Relaxed structures from a DFT study of Sc on Ga's site in Ga2O3 (C2/m)

They can include metastable forms and reference structures, such as a clean host or a free molecule. Learned potentials proposed many of the starting structures, and made any amorphous part.

A periodic cell (Ga67O102Sc), relaxed in HSE06:
170
Lattice="-3.3664 -4.563 -11.2802 -1.3865 -12.168 5.6401 -10.8923 6.084 -5.6401" pbc="T T T"
Ga -13.559 1.52 -15.257
O -13.096 -4.567 -13.489
O -13.106 -1.52 -13.485
O -13.093 1.526 -13.483
Ga -10.205 -3.049 -12.942
Ga -10.206 -0.008 -12.941
O -9.213 -4.568 -12.657
O -9.219 -1.529 -12.649
Ga -13.439 -6.087 -12.331
Ga -13.435 -3.046 -12.331
Ga -13.433 0.004 -12.326
O -11.547 -6.09 -11.651
O -5.408 -4.563 -11.643
O -11.553 -3.041 -11.649
O -11.551 -0.002 -11.644
O -13.601 -7.608 -10.922
O -7.458 -6.082 -10.927
O -13.603 -4.564 -10.923
O -7.464 -3.046 -10.915
O -13.605 -1.52 -10.919
Ga -11.721 -10.659 -10.243
Ga -11.71 -7.606 -10.24
Ga -5.57 -6.084 -10.228
Ga -11.72 -4.555 -10.245
Ga -5.566 -3.042 -10.236
Ga -11.717 -1.517 -10.234
Ga -11.718 1.523 -10.229
O -9.792 -7.606 -9.885
O -3.655 -6.084 -9.908
O -9.811 -4.546 -9.935
O -9.804 -1.516 -9.913
O -9.806 1.518 -9.908
Ga -8.816 -9.153 -9.655
Ga -8.816 -6.059 -9.657
Ga -8.814 -3.034 -9.623
Ga -8.812 0.002 -9.621
O -12.056 -12.176 -9.075
O -12.067 -9.137 -9.097
O -5.907 -7.604 -9.061
O -12.068 -6.075 -9.098
O -5.897 -4.56 -9.079
O -12.057 -3.037 -9.078
O -5.906 -1.523 -9.076
O -12.057 0.002 -9.075
O -12.045 3.047 -9.071
O -8.331 -9.219 -7.895
O -8.331 -5.993 -7.897
O -8.36 -12.194 -7.845
O -8.36 -3.017 -7.848
O -8.353 0.009 -7.847
Ga -5.451 -13.69 -7.299
Ga -5.452 -10.652 -7.3
Ga -11.647 -9.146 -7.318
Ga -5.411 -7.604 -7.289
Ga -11.647 -6.065 -7.318
Ga -5.453 -4.559 -7.301
Ga -11.597 -3.036 -7.303
Ga -5.454 -1.52 -7.301
Ga -11.596 0.003 -7.301
Ga -11.592 3.043 -7.295
O -4.46 -12.171 -7.013
O -10.616 -10.645 -7.017
O -4.45 -9.139 -7.013
O -10.704 -7.606 -7.047
O -4.449 -6.07 -7.013
O -10.618 -4.566 -7.02
O -4.464 -3.038 -7.011
O -10.608 -1.516 -7.013
O -10.606 1.522 -7.009
O -10.603 4.563 -7.011
Ga -8.69 -13.705 -6.681
Ga -8.693 -10.684 -6.683
Sc -8.701 -7.606 -6.72
Ga -8.695 -4.528 -6.686
Ga -2.557 -3.041 -6.679
Ga -8.693 -1.506 -6.686
Ga -8.691 1.524 -6.683
O -6.794 -13.695 -6.002
O -6.792 -10.66 -6.002
O -12.953 -9.135 -5.993
O -6.721 -7.606 -5.966
O -12.954 -6.073 -5.993
O -6.794 -4.551 -6.005
O -6.798 -1.516 -6.006
O -6.798 1.52 -6.002
O -8.852 -12.181 -5.275
O -2.712 -4.562 -5.274
O -8.853 -3.03 -5.28
O -2.711 -1.52 -5.273
O -8.852 0.003 -5.278
O -8.851 3.039 -5.275
O -8.841 -9.189 -5.243
O -8.842 -6.022 -5.244
Ga -6.951 -12.172 -4.593
Ga -6.944 -9.136 -4.58
Ga -13.093 -7.604 -4.591
Ga -6.946 -6.076 -4.581
Ga -6.955 -3.039 -4.599
Ga -6.959 0 -4.595
Ga -6.962 3.037 -4.593
O -5.037 -15.21 -4.268
O -5.035 -12.174 -4.267
O -5.033 -9.135 -4.257
O -11.168 -7.604 -4.283
O -5.036 -6.08 -4.258
O -11.192 -4.557 -4.269
O -5.041 -3.039 -4.269
O -11.184 -1.52 -4.272
O -5.046 -0.001 -4.268
O -11.183 1.522 -4.269
Ga -4.046 -13.693 -3.977
Ga -4.046 -10.654 -3.976
Ga -10.198 -9.136 -3.971
Ga -4.054 -7.606 -3.98
Ga -10.198 -6.071 -3.971
Ga -4.053 -4.559 -3.978
Ga -10.198 -3.04 -3.983
Ga -4.055 -1.519 -3.98
Ga -10.197 0 -3.981
Ga -10.194 3.042 -3.98
O -7.278 -10.658 -3.427
O -7.298 -7.606 -3.432
O -7.28 -4.552 -3.432
O -7.295 -1.522 -3.44
O -7.3 1.517 -3.435
O -3.589 -13.689 -2.2
O -3.592 -10.651 -2.198
O -9.741 -9.126 -2.199
O -3.596 -7.606 -2.204
O -9.739 -6.082 -2.199
O -3.59 -4.56 -2.205
O -9.736 -3.044 -2.209
O -3.591 -1.523 -2.208
O -3.597 1.513 -2.204
Ga -6.835 -10.648 -1.652
Ga -6.838 -7.603 -1.657
Ga -6.833 -4.56 -1.658
Ga -6.838 -1.523 -1.667
O -5.85 -12.17 -1.364
O -5.849 -9.124 -1.366
O -5.846 -6.083 -1.373
O -11.988 -4.563 -1.37
O -5.846 -3.039 -1.359
Ga -3.931 -6.085 -1.051
Ga -3.928 -3.042 -1.05
Ga -3.943 -12.169 -1.037
Ga -3.936 -9.126 -1.044
Ga -10.077 -7.605 -1.045
Ga -10.074 -4.561 -1.046
Ga -3.93 -0.005 -1.049
O -2.047 -9.122 -0.363
O -8.187 -7.609 -0.366
O -2.045 -6.083 -0.364
O -8.18 -4.561 -0.368
O -2.042 -3.041 -0.356
O -4.103 -10.642 0.369
O -4.099 -7.603 0.366
O -10.24 -6.09 0.361
O -4.093 -4.563 0.354
Ga -2.207 -7.605 1.045
Ga -2.213 -10.644 1.051
Ga -2.206 -4.562 1.053
O -6.444 -6.103 1.348
O -6.437 -9.132 1.371
Ga -5.447 -10.649 1.663
Ga -5.446 -7.614 1.66
O -2.538 -12.169 2.208
O -2.546 -9.124 2.207
O -2.533 -6.086 2.203
Ga -2.083 -12.168 3.983

A periodic cell (Ga67O102Sc), relaxed in DD-r2SCAN (26.5% exact exchange):
170
Lattice="-3.3153 -4.5262 -11.2031 -1.3831 -12.0698 5.6015 -10.7797 6.0349 -5.6015" pbc="T T T"
Ga -13.4 1.508 -15.152
O -12.941 -4.53 -13.397
O -12.952 -1.508 -13.393
O -12.939 1.515 -13.391
Ga -10.092 -3.024 -12.853
Ga -10.092 -0.008 -12.853
O -9.102 -4.531 -12.572
O -9.108 -1.516 -12.565
Ga -13.29 -6.037 -12.246
Ga -13.286 -3.021 -12.246
Ga -13.284 0.004 -12.241
O -11.415 -6.04 -11.566
O -5.334 -4.526 -11.56
O -11.422 -3.016 -11.566
O -11.42 -0.002 -11.561
O -13.457 -7.546 -10.851
O -7.371 -6.033 -10.856
O -13.459 -4.527 -10.852
O -7.377 -3.022 -10.843
O -13.461 -1.508 -10.848
Ga -11.595 -10.573 -10.174
Ga -11.584 -7.544 -10.17
Ga -5.502 -6.035 -10.158
Ga -11.594 -4.517 -10.176
Ga -5.497 -3.017 -10.166
Ga -11.591 -1.504 -10.165
Ga -11.592 1.511 -10.159
O -9.704 -4.508 -9.865
O -9.684 -7.544 -9.812
O -3.606 -6.035 -9.838
O -9.696 -1.503 -9.842
O -9.699 1.506 -9.837
Ga -8.713 -9.08 -9.59
Ga -8.713 -6.009 -9.592
Ga -8.709 -3.009 -9.556
Ga -8.708 0.002 -9.555
O -11.935 -12.077 -9.013
O -11.947 -9.064 -9.035
O -5.844 -7.542 -8.998
O -11.948 -6.024 -9.036
O -5.833 -4.522 -9.016
O -11.936 -3.012 -9.016
O -5.843 -1.51 -9.014
O -11.936 0.002 -9.012
O -11.924 3.023 -9.008
O -8.259 -12.097 -7.791
O -8.225 -9.153 -7.845
O -8.226 -5.935 -7.847
O -8.259 -2.991 -7.794
O -8.252 0.01 -7.793
Ga -5.394 -10.566 -7.251
Ga -11.533 -9.075 -7.268
Ga -11.533 -6.013 -7.269
Ga -5.395 -4.522 -7.252
Ga -11.48 -3.01 -7.253
Ga -5.396 -1.507 -7.251
Ga -11.479 0.004 -7.251
Ga -5.392 -13.579 -7.25
Ga -5.351 -7.543 -7.24
Ga -11.476 3.019 -7.245
O -4.405 -12.073 -6.967
O -10.502 -10.559 -6.972
O -4.395 -9.066 -6.968
O -10.597 -7.544 -7.003
O -4.393 -6.02 -6.968
O -10.504 -4.528 -6.975
O -4.409 -3.013 -6.965
O -10.494 -1.503 -6.967
O -10.492 1.51 -6.964
O -10.489 4.526 -6.966
Sc -8.606 -7.544 -6.677
Ga -8.595 -13.595 -6.635
Ga -8.598 -10.599 -6.636
Ga -8.6 -4.489 -6.639
Ga -2.521 -3.016 -6.632
Ga -8.598 -1.492 -6.639
Ga -8.596 1.512 -6.637
O -6.717 -13.584 -5.957
O -6.715 -10.576 -5.956
O -6.717 -4.513 -5.959
O -6.721 -1.503 -5.96
O -6.721 1.508 -5.957
O -12.819 -9.061 -5.947
O -6.641 -7.544 -5.919
O -12.82 -6.023 -5.947
O -8.761 -12.084 -5.242
O -8.751 -9.119 -5.21
O -8.752 -5.969 -5.211
O -2.681 -4.525 -5.242
O -8.763 -3.004 -5.247
O -2.68 -1.507 -5.24
O -8.763 0.004 -5.245
O -8.761 3.015 -5.243
Ga -6.879 -12.074 -4.561
Ga -12.964 -7.542 -4.56
Ga -6.874 -6.026 -4.55
Ga -6.883 -3.014 -4.567
Ga -6.888 0 -4.564
Ga -6.891 3.013 -4.562
Ga -6.872 -9.063 -4.548
O -11.058 -7.542 -4.251
O -4.985 -15.087 -4.235
O -4.982 -12.076 -4.234
O -4.98 -9.061 -4.224
O -4.983 -6.03 -4.225
O -11.081 -4.519 -4.236
O -4.989 -3.014 -4.236
O -11.073 -1.507 -4.24
O -4.994 -0.001 -4.236
O -11.073 1.511 -4.237
Ga -4.004 -7.545 -3.952
Ga -10.09 -3.015 -3.955
Ga -4.006 -1.506 -3.951
Ga -10.09 0.001 -3.953
Ga -10.086 3.018 -3.952
Ga -3.996 -13.582 -3.948
Ga -3.995 -10.569 -3.948
Ga -10.091 -9.063 -3.943
Ga -10.091 -6.021 -3.943
Ga -4.003 -4.522 -3.95
O -7.212 -10.572 -3.403
O -7.232 -7.544 -3.408
O -7.214 -4.515 -3.407
O -7.229 -1.509 -3.415
O -7.233 1.505 -3.411
O -3.543 -13.578 -2.184
O -3.546 -10.565 -2.183
O -9.637 -9.052 -2.184
O -3.551 -7.545 -2.189
O -9.635 -6.033 -2.185
O -3.544 -4.523 -2.19
O -9.632 -3.019 -2.194
O -3.545 -1.511 -2.193
O -3.55 1.501 -2.189
Ga -6.775 -1.511 -1.655
Ga -6.773 -10.561 -1.64
Ga -6.776 -7.542 -1.646
Ga -6.77 -4.523 -1.647
O -5.791 -12.072 -1.357
O -5.79 -9.05 -1.36
O -5.787 -6.033 -1.366
O -11.871 -4.526 -1.364
O -5.786 -3.014 -1.351
Ga -3.903 -12.07 -1.029
Ga -3.895 -9.051 -1.036
Ga -9.979 -7.543 -1.038
Ga -3.89 -6.036 -1.043
Ga -9.976 -4.523 -1.038
Ga -3.888 -3.017 -1.042
Ga -3.89 -0.005 -1.041
O -2.025 -9.048 -0.357
O -8.107 -7.548 -0.36
O -2.023 -6.033 -0.357
O -8.1 -4.524 -0.361
O -2.02 -3.016 -0.35
O -4.058 -4.526 0.348
O -4.069 -10.555 0.363
O -4.064 -7.541 0.36
O -10.147 -6.04 0.354
Ga -2.196 -10.557 1.044
Ga -2.189 -7.543 1.038
Ga -2.189 -4.525 1.045
O -6.389 -6.055 1.342
O -6.381 -9.058 1.365
Ga -5.392 -7.552 1.65
Ga -5.394 -10.562 1.653
O -2.526 -12.071 2.193
O -2.535 -9.05 2.193
O -2.521 -6.038 2.188
Ga -2.076 -12.069 3.956

A periodic cell (Ga67O102Sc), relaxed in r2SCAN:
170
Lattice="-3.3555 -4.5596 -11.2827 -1.3864 -12.1589 5.6413 -10.8701 6.0794 -5.6413" pbc="T T T"
Ga -13.523 1.519 -15.257
O -13.05 -4.564 -13.491
O -13.06 -1.519 -13.488
O -13.047 1.526 -13.486
Ga -10.186 -3.046 -12.947
Ga -10.187 -0.008 -12.947
O -9.189 -4.564 -12.664
O -9.195 -1.527 -12.656
Ga -13.409 -6.082 -12.334
Ga -13.405 -3.043 -12.334
Ga -13.403 0.004 -12.329
O -11.517 -6.084 -11.646
O -5.39 -4.559 -11.639
O -11.524 -3.038 -11.646
O -11.522 -0.002 -11.64
O -13.575 -7.601 -10.93
O -7.442 -6.078 -10.935
O -13.577 -4.56 -10.931
O -7.449 -3.044 -10.922
O -13.58 -1.519 -10.927
Ga -11.697 -10.65 -10.245
Ga -11.686 -7.6 -10.242
Ga -5.556 -6.079 -10.229
Ga -11.696 -4.551 -10.247
Ga -5.553 -3.04 -10.237
Ga -11.693 -1.516 -10.236
Ga -11.694 1.522 -10.23
O -9.771 -7.6 -9.879
O -3.646 -6.079 -9.906
O -9.791 -4.541 -9.932
O -9.784 -1.514 -9.909
O -9.786 1.517 -9.905
Ga -8.792 -9.147 -9.656
Ga -8.792 -6.053 -9.658
Ga -8.788 -3.031 -9.621
Ga -8.788 0.002 -9.62
O -12.048 -12.166 -9.077
O -12.058 -9.13 -9.099
O -5.909 -7.598 -9.062
O -12.059 -6.07 -9.1
O -5.899 -4.555 -9.081
O -12.048 -3.035 -9.08
O -5.909 -1.521 -9.078
O -12.049 0.002 -9.077
O -12.038 3.045 -9.072
O -8.293 -9.217 -7.9
O -8.294 -5.983 -7.902
O -8.324 -12.185 -7.845
O -8.324 -3.015 -7.849
O -8.317 0.009 -7.848
Ga -5.443 -13.68 -7.303
Ga -5.445 -10.644 -7.305
Ga -11.63 -9.14 -7.321
Ga -5.403 -7.598 -7.293
Ga -11.631 -6.059 -7.322
Ga -5.446 -4.555 -7.305
Ga -11.578 -3.034 -7.307
Ga -5.447 -1.518 -7.305
Ga -11.577 0.004 -7.305
Ga -11.573 3.041 -7.299
O -10.684 -7.599 -7.052
O -4.448 -12.162 -7.019
O -10.592 -10.637 -7.024
O -4.438 -9.132 -7.02
O -4.437 -6.065 -7.019
O -10.594 -4.562 -7.026
O -4.452 -3.035 -7.017
O -10.584 -1.515 -7.019
O -10.581 1.521 -7.016
O -10.578 4.56 -7.018
Ga -8.67 -13.694 -6.683
Ga -8.674 -10.675 -6.683
Sc -8.681 -7.6 -6.734
Ga -8.676 -4.524 -6.686
Ga -2.549 -3.038 -6.68
Ga -8.673 -1.504 -6.688
Ga -8.671 1.523 -6.685
O -6.777 -13.684 -5.997
O -6.775 -10.652 -5.997
O -12.924 -9.127 -5.987
O -6.703 -7.6 -5.961
O -12.925 -6.068 -5.987
O -6.776 -4.548 -6
O -6.78 -1.514 -6
O -6.78 1.519 -5.997
O -8.836 -12.173 -5.281
O -8.826 -9.182 -5.251
O -8.827 -6.016 -5.252
O -2.709 -4.559 -5.281
O -8.838 -3.026 -5.286
O -2.708 -1.518 -5.279
O -8.837 0.003 -5.284
O -8.836 3.038 -5.283
Ga -6.938 -12.163 -4.592
Ga -6.933 -9.128 -4.581
Ga -13.069 -7.597 -4.59
Ga -6.935 -6.072 -4.583
Ga -6.942 -3.036 -4.598
Ga -6.946 0 -4.595
Ga -6.949 3.035 -4.593
O -5.028 -15.198 -4.263
O -5.026 -12.165 -4.262
O -5.025 -9.128 -4.252
O -11.149 -7.598 -4.278
O -5.028 -6.075 -4.253
O -11.172 -4.553 -4.264
O -5.033 -3.036 -4.264
O -11.164 -1.519 -4.268
O -5.038 -0.001 -4.263
O -11.163 1.522 -4.265
Ga -4.032 -13.682 -3.974
Ga -4.032 -10.646 -3.973
Ga -10.172 -9.129 -3.97
Ga -4.041 -7.601 -3.978
Ga -10.173 -6.066 -3.97
Ga -4.04 -4.556 -3.976
Ga -10.173 -3.037 -3.98
Ga -4.042 -1.518 -3.977
Ga -10.173 0 -3.978
Ga -10.168 3.04 -3.978
O -7.281 -10.65 -3.428
O -7.301 -7.6 -3.432
O -7.283 -4.549 -3.432
O -7.298 -1.52 -3.44
O -7.303 1.516 -3.436
O -3.564 -13.678 -2.199
O -3.568 -10.643 -2.198
O -9.705 -9.119 -2.2
O -3.572 -7.601 -2.204
O -9.703 -6.077 -2.2
O -3.566 -4.557 -2.206
O -9.7 -3.041 -2.209
O -3.566 -1.522 -2.208
O -3.571 1.512 -2.204
Ga -6.827 -10.639 -1.655
Ga -6.83 -7.597 -1.66
Ga -6.824 -4.556 -1.661
Ga -6.829 -1.522 -1.669
O -5.837 -12.161 -1.369
O -5.837 -9.117 -1.371
O -5.833 -6.078 -1.378
O -11.964 -4.559 -1.375
O -5.833 -3.036 -1.363
Ga -3.922 -6.08 -1.052
Ga -3.919 -3.039 -1.051
Ga -3.935 -12.159 -1.037
Ga -3.927 -9.118 -1.045
Ga -10.057 -7.599 -1.047
Ga -10.054 -4.557 -1.046
Ga -3.921 -0.004 -1.05
O -2.04 -9.115 -0.357
O -8.17 -7.603 -0.36
O -2.038 -6.078 -0.358
O -8.162 -4.557 -0.361
O -2.035 -3.038 -0.35
O -4.088 -4.559 0.348
O -4.1 -10.633 0.363
O -4.095 -7.597 0.361
O -10.225 -6.084 0.354
Ga -2.204 -7.599 1.046
Ga -2.211 -10.635 1.053
Ga -2.204 -4.559 1.054
O -6.428 -9.125 1.377
O -6.436 -6.1 1.354
Ga -5.433 -10.64 1.667
Ga -5.431 -7.608 1.664
O -2.553 -12.16 2.209
O -2.56 -9.116 2.208
O -2.546 -6.082 2.203
Ga -2.086 -12.158 3.981
